Relaxed crystal structures

TlHgOF (P21/m), relaxed in r2SCAN+rVV10:
{"group": "P2_1/m", "cell": {"a": 4.07, "b": 6.843, "c": 5.469, "beta": 100.78}, "sites": [["Tl", "2e", 0.4584, 0.25, 0.5578], ["Hg", "2a", 0, 0, 0], ["O", "2e", 0.2676, 0.25, 0.0834], ["F", "2c", 0, 0, 0.5]]}

TlHg3O2F3 (R-3m), relaxed in r2SCAN+rVV10:
{"group": "R-3m", "cell": {"a": 6.954, "c": 10.632}, "sites": [["Tl", "3a", 0, 0, 0], ["Hg", "9e", 0.5, 0, 0], ["O", "6c", 0, 0, 0.3739], ["F", "9d", 0.5, 0, 0.5]]}

TlHg3O2F3 (Cm), relaxed in r2SCAN+rVV10:
{"group": "Cm", "cell": {"a": 7.518, "b": 6.941, "c": 5.836, "beta": 103.84}, "sites": [["Tl", "2a", 0, 0, 0], ["Hg", "2a", 0.4636, 0, 0.9262], ["Hg", "4b", 0.2053, 0.2533, 0.4473], ["O", "2a", 0.3388, 0, 0.5698], ["O", "2a", 0.5841, 0, 0.2833], ["F", "2a", 0.9529, 0, 0.5848], ["F", "4b", 0.232, 0.2837, 0.8858]]}

TlHg3O2F3 (C2), relaxed in r2SCAN+rVV10:
{"group": "C2", "cell": {"a": 8.647, "b": 7.044, "c": 4.901, "beta": 98.18}, "sites": [["Tl", "2a", 0, 0, 0], ["Hg", "2a", 0, 0.4506, 0], ["Hg", "4c", 0.2433, 0.6823, 0.5135], ["O", "4c", 0.1366, 0.4307, 0.3819], ["F", "2b", 0, 0.8891, 0.5], ["F", "4c", 0.1765, 0.742, 0.0117]]}

TlHg3O2F3 (C2/c), relaxed in r2SCAN+rVV10:
{"group": "C2/c", "cell": {"a": 8.353, "b": 6.963, "c": 10.313, "beta": 99.17}, "sites": [["Tl", "4e", 0, 0.0575, 0.25], ["Hg", "4e", 0, 0.5101, 0.25], ["Hg", "4c", 0.25, 0.25, 0], ["Hg", "4d", 0.25, 0.25, 0.5], ["O", "8f", 0.1329, 0.4993, 0.4378], ["F", "4a", 0, 0, 0], ["F", "8f", 0.1841, 0.793, 0.2479]]}

TlHg3O2F3 (Cmc21), relaxed in r2SCAN+rVV10:
{"group": "Cmc2_1", "cell": {"a": 6.891, "b": 7.377, "c": 11.629}, "sites": [["Tl", "4a", 0, 0.3965, 0.497], ["Hg", "4a", 0, 0.8546, 0.4627], ["Hg", "8b", 0.2537, 0.6967, 0.2256], ["O", "4a", 0, 0.8135, 0.2859], ["O", "4a", 0, 0.1073, 0.1397], ["F", "4a", 0, 0.4228, 0.2943], ["F", "8b", 0.2874, 0.6337, 0.4374]]}

TlHg3O2F3 (Pc), relaxed in r2SCAN+rVV10:
{"group": "Pc", "cell": {"a": 4.968, "b": 5.043, "c": 11.895, "beta": 101.76}, "sites": [["Tl", "2a", 0.618, 0.59, 0.503], ["Hg", "2a", 0.069, 0.139, 0.4629], ["Hg", "2a", 0.553, 0.0237, 0.2238], ["Hg", "2a", 0.0563, 0.5377, 0.2274], ["O", "2a", 0.9435, 0.1696, 0.2855], ["O", "2a", 0.1841, 0.8621, 0.1404], ["F", "2a", 0.5539, 0.5595, 0.3026], ["F", "2a", 0.5529, 0.0522, 0.4399], ["F", "2a", 0.1185, 0.6492, 0.4376]]}

TlHg3O2F3 (Cm), relaxed in PBE:
{"group": "Cm", "cell": {"a": 10.977, "b": 7.287, "c": 4.851, "beta": 109.87}, "sites": [["Tl", "2a", 0.035, 0, 0], ["Hg", "2a", 0.5162, 0, -0.1892], ["Hg", "4b", 0.2841, 0.2582, 0.2984], ["O", "2a", 0.3807, 0, 0.3956], ["O", "2a", 0.6665, 0, 0.2041], ["F", "2a", 0.9579, 0, 0.44], ["F", "4b", 0.8712, 0.2267, 0.8652]]}

TlHgOF3 (P4/nmm), relaxed in PBE:
{"group": "P4/nmm", "origin": 2, "cell": {"a": 3.96, "c": 11.194}, "sites": [["Tl", "2c", 0.25, 0.25, 0.1047], ["Hg", "2c", 0.25, 0.25, 0.6268], ["O", "2a", 0.75, 0.25, 0], ["F", "4f", 0.75, 0.25, 0.2451], ["F", "2b", 0.75, 0.25, 0.5]]}

TlHg2F3 (P4/nmm), relaxed in PBE:
{"group": "P4/nmm", "origin": 2, "cell": {"a": 3.838, "c": 17.752}, "sites": [["Tl", "2c", 0.25, 0.25, 0.6042], ["Hg", "2c", 0.25, 0.25, 0.0822], ["Hg", "2c", 0.25, 0.25, 0.2268], ["F", "2c", 0.25, 0.25, 0.9613], ["F", "2c", 0.25, 0.25, 0.3525], ["F", "2c", 0.25, 0.25, 0.735]]}

TlHg4F5 (Cm), relaxed in PBE:
{"group": "Cm", "cell": {"a": 5.538, "b": 5.331, "c": 14.797, "beta": 93.94}, "sites": [["Tl", "2a", 0.549, 0, 0.008], ["Hg", "2a", 0.0646, 0, 0.2139], ["Hg", "2a", 0.8923, 0, 0.7398], ["Hg", "2a", 0.1543, 0, 0.3871], ["Hg", "2a", 0.6482, 0, 0.5857], ["F", "2a", 1.0654, 0, 1.066], ["F", "2a", 0.2007, 0, 0.54], ["F", "2a", 0.6234, 0, 0.441], ["F", "2a", 0.6144, 0, 0.1734], ["F", "2a", 0.1798, 0, 0.8372]]}

TlHg4F5 (P4/nmm), relaxed in r2SCAN+rVV10:
{"group": "P4/nmm", "origin": 2, "cell": {"a": 3.591, "c": 28.256}, "sites": [["Tl", "2c", 0.25, 0.25, 0.0529], ["Hg", "2c", 0.25, 0.25, 0.3577], ["Hg", "2c", 0.25, 0.25, 0.4473], ["Hg", "2c", 0.25, 0.25, 0.7477], ["Hg", "2c", 0.25, 0.25, 0.8374], ["F", "2c", 0.25, 0.25, 0.135], ["F", "2c", 0.25, 0.25, 0.2814], ["F", "2c", 0.25, 0.25, 0.5236], ["F", "2c", 0.25, 0.25, 0.6713], ["F", "2c", 0.25, 0.25, 0.9163]]}
